Relaxed structures: Fm-3m AcH2(111) on P63/mmc Ru(0001)

3 cells of AcH2(111) on 7 of Ru(0001), with [11-2] along [5-4-10]; the film is strained by −1.2% and −1.2% in the plane and +0.9% along its normal. The learned potential PET-MAD placed the film on the substrate, for up to three pairs of terminations. DFT then relaxed up to 6 Å on each side of the interface, with the rest of the substrate held and the rest of the film rigid, and the same atoms of each slab alone.

The interface (12 Ac, 24 H and 42 Ru atoms), relaxed in r2SCAN+rVV10:
78
Lattice="-1.3496 7.0126 0 -5.3983 -4.6751 0 0 0 38.4" pbc="T T F"
Ru -5.397 -3.118 7.095
Ru -4.048 -0.78 7.095
Ru -1.349 -0.78 7.095
Ru -5.397 1.557 7.095
Ru -2.698 1.557 7.095
Ru -4.048 3.895 7.095
Ru -1.349 3.895 7.095
Ru -5.398 -1.558 9.148
Ru -2.699 -1.558 9.148
Ru -4.049 0.779 9.148
Ru -1.349 0.78 9.148
Ru -5.398 3.117 9.148
Ru -2.699 3.117 9.148
Ru -1.349 5.455 9.148
Ru -5.399 -3.118 11.299
Ru -4.049 -0.78 11.299
Ru -1.35 -0.78 11.299
Ru -5.399 1.557 11.299
Ru -2.7 1.557 11.299
Ru -4.049 3.895 11.299
Ru -1.35 3.895 11.299
Ru -5.394 -1.569 13.442
Ru -2.696 -1.549 13.443
Ru -4.062 0.778 13.444
Ru -2.703 3.115 13.443
Ru -1.347 0.773 13.453
Ru -5.409 3.114 13.452
Ru -1.349 5.461 13.453
Ru -2.704 1.537 15.535
Ru -4.067 3.908 15.532
Ru -1.333 3.901 15.531
Ru -5.402 -3.126 15.585
Ru -4.051 -0.78 15.568
Ru -1.343 -0.777 15.583
Ru -5.404 1.565 15.586
Ru -2.7 3.12 17.512
Ru -5.429 -1.583 17.61
Ru -2.66 -1.572 17.611
Ru -4.056 0.819 17.613
Ru -1.419 0.8 17.72
Ru -5.349 3.164 17.723
Ru -1.332 5.386 17.719
H -2.038 0.803 19.378
H -5.036 3.689 19.384
H -1.037 4.839 19.374
Ac -4.055 -0.789 20.29
Ac -2.704 3.109 20.352
Ac -1.353 7.003 20.49
H -1.849 -1.601 21.314
H -4.449 1.526 21.316
H -0.462 2.383 21.314
H -4.051 -0.793 22.977
H -2.701 3.103 23.006
H -1.352 6.999 23.063
Ac -4.486 1.536 23.845
Ac -0.452 2.343 23.845
Ac -3.169 5.432 23.845
H -2.251 0.765 24.729
H -4.95 3.882 24.729
H -0.902 4.661 24.729
H -4.499 1.544 26.41
H -0.451 2.323 26.41
H -3.15 5.44 26.41
Ac -2.246 0.766 27.24
Ac -4.945 3.883 27.24
Ac -0.897 4.662 27.24
H -4.047 -0.789 28.133
H -2.697 3.107 28.133
H -1.348 7.003 28.133
H -2.257 0.77 29.782
H -4.956 3.886 29.782
H -0.907 4.666 29.782
Ac -4.05 -0.788 30.61
Ac -2.7 3.108 30.61
Ac -1.351 7.004 30.61
H -4.5 1.551 31.384
H -0.451 2.33 31.384
H -3.151 5.447 31.384

The strained slab of Fm-3m AcH2(111) alone (12 Ac and 24 H atoms), relaxed in r2SCAN+rVV10:
36
Lattice="-1.3496 7.0126 0 -5.3983 -4.6751 0 0 0 25.6" pbc="T T F"
H -2.251 0.754 6.781
H -4.95 3.871 6.781
H -0.902 4.65 6.781
Ac -4.052 -0.804 7.753
Ac -2.702 3.092 7.753
Ac -1.353 6.988 7.753
H -4.501 1.534 8.524
H -0.452 2.313 8.524
H -3.151 5.429 8.524
H -4.05 -0.805 10.187
H -2.7 3.091 10.187
H -1.351 6.987 10.187
Ac -4.5 1.532 11.077
Ac -0.451 2.312 11.077
Ac -3.151 5.428 11.077
H -2.252 0.753 11.961
H -4.951 3.87 11.961
H -0.902 4.649 11.961
H -4.5 1.532 13.643
H -0.451 2.311 13.643
H -3.15 5.428 13.643
Ac -2.247 0.755 14.472
Ac -4.946 3.871 14.472
Ac -0.897 4.65 14.472
H -4.048 -0.801 15.365
H -2.698 3.095 15.365
H -1.348 6.991 15.365
H -2.258 0.758 17.014
H -4.957 3.875 17.014
H -0.908 4.654 17.014
Ac -4.051 -0.799 17.842
Ac -2.701 3.096 17.842
Ac -1.351 6.992 17.842
H -4.501 1.539 18.616
H -0.452 2.318 18.616
H -3.151 5.435 18.616
